Relaxed structures: Hg0.375Cd0.4375Mg0.1875S0.5625Se0.25Te0.1875/Hg0.1875Cd0.8125Se on InP(001)

Each layer is strained to the substrate's lattice, and an alloy is one quasirandom cell.

Bulk Hg0.375Cd0.4375Mg0.1875S0.5625Se0.25Te0.1875, strained in its (001) plane (7 Cd, 6 Hg, 3 Mg, 9 S, 4 Se and 3 Te atoms), relaxed in r2SCAN+rVV10:
32
Lattice="8.3226 0 0 0 8.3226 0 0 0 12.4536" pbc="T T T"
Cd 4.359 0.063 0.674
Hg 8.256 0.03 0.828
Cd 4.094 4.14 0.839
Mg 0.056 3.992 1.039
Te 2.18 0.037 2.433
S 2.058 4.15 2.412
Se 6.243 4.168 2.38
S 6.227 8.322 2.421
Hg 6.244 2.038 3.939
Cd 6.244 6.285 3.938
Cd 2.057 2.235 4.114
Cd 2.033 6.117 4.063
S 4.187 6.194 5.427
S 4.197 2.149 5.458
S 8.277 2.121 5.55
S 8.255 6.214 5.536
Mg 8.088 0.01 6.796
Hg 4.122 0.009 6.856
Mg 8.252 4.162 6.932
Cd 4.212 4.178 6.978
S 6.229 0.08 8.392
Se 2.033 4.089 8.431
S 6.294 4.164 8.395
Te 1.936 8.313 8.495
Hg 6.32 6.306 9.816
Hg 6.204 2.144 9.962
Cd 2.23 6.09 10.104
Hg 2.138 2.098 10.275
S 4.254 2.15 11.679
Se 8.232 2.168 11.72
Te 8.31 6.092 11.722
Se 4.31 6.211 11.651

A superlattice of the two layers (32 Cd, 12 Hg, 4 Mg, 15 S, 29 Se and 4 Te atoms), relaxed in r2SCAN:
96
Lattice="8.3226 0 0 0 8.3226 0 0 0 38.0531" pbc="T T T"
Hg 8.275 8.304 0.749
Cd 4.34 0.006 0.759
Mg 0.08 4.151 0.869
Cd 4.047 4.173 0.897
Se 6.288 4.197 2.297
Te 2.126 0.004 2.45
S 1.984 4.177 2.404
S 6.275 8.298 2.396
Hg 6.263 2.064 3.865
Cd 6.256 6.262 3.928
Cd 2.019 2.242 4.077
Cd 2.008 6.102 4.097
S 4.196 2.149 5.385
S 4.191 6.188 5.412
S 8.254 2.139 5.538
S 8.234 6.217 5.565
Hg 4.128 0.023 6.826
Mg 8.079 0.034 6.785
Cd 4.206 4.154 6.949
Mg 8.232 4.162 6.944
S 6.229 0.083 8.381
Se 2.028 4.086 8.416
S 6.278 4.157 8.392
Te 1.94 8.317 8.472
Hg 6.325 6.308 9.81
Hg 6.22 2.14 9.967
Cd 2.219 6.091 10.091
Hg 2.133 2.095 10.268
Se 4.307 6.201 11.635
S 4.259 2.139 11.667
Se 8.238 2.165 11.739
Te 8.306 6.082 11.731
Cd 4.369 0.052 13.114
Hg 8.252 0.02 13.299
Cd 4.133 4.13 13.281
Mg 0.045 3.987 13.521
S 2.085 4.133 14.842
Te 2.199 0.033 14.874
Se 6.239 4.154 14.888
S 6.215 8.319 14.891
Cd 6.226 6.299 16.433
Hg 6.204 2.009 16.453
Cd 2.088 6.099 16.482
Cd 2.102 2.232 16.555
S 8.308 6.209 17.916
S 4.169 2.109 18.019
S 8.311 2.114 17.958
S 4.174 6.213 17.95
Hg 0.03 8.312 19.41
Cd 4.15 8.301 19.412
Cd 4.201 4.183 19.481
Cd 8.293 4.174 19.453
Se 2.077 4.167 21.044
Se 6.236 8.318 21.037
Se 6.256 4.171 21.104
Se 2.101 8.315 21.069
Cd 2.086 2.09 22.666
Cd 6.239 2.06 22.675
Cd 2.085 6.231 22.68
Cd 6.242 6.269 22.69
Se 0.004 2.08 24.281
Se 4.16 2.08 24.295
Se 0.005 6.246 24.293
Se 4.16 6.244 24.305
Hg 0.003 0.006 25.943
Cd 4.161 0.003 25.914
Hg 0 4.159 25.94
Cd 4.163 4.159 25.914
Se 2.104 0.004 27.562
Se 6.221 0.004 27.561
Se 2.103 4.162 27.564
Se 6.22 4.162 27.564
Cd 2.087 2.079 29.18
Cd 6.235 2.082 29.181
Cd 2.087 6.248 29.176
Cd 6.235 6.246 29.177
Se 0.001 2.091 30.784
Se 4.16 2.071 30.809
Se 0 6.238 30.782
Se 4.16 6.255 30.806
Cd 4.171 0.001 32.44
Hg 8.305 0.003 32.432
Cd 0.022 4.164 32.41
Cd 4.143 4.163 32.405
Se 2.083 4.163 34.045
Se 6.243 4.164 33.99
Se 2.087 0.003 34.061
Se 6.229 0.003 34.095
Cd 2.063 2.08 35.672
Cd 6.246 2.133 35.655
Cd 2.062 6.248 35.669
Cd 6.248 6.196 35.654
Se 4.163 2.125 37.272
Se 8.309 2.167 37.295
Se 8.311 6.128 37.287
Se 4.163 6.216 37.263
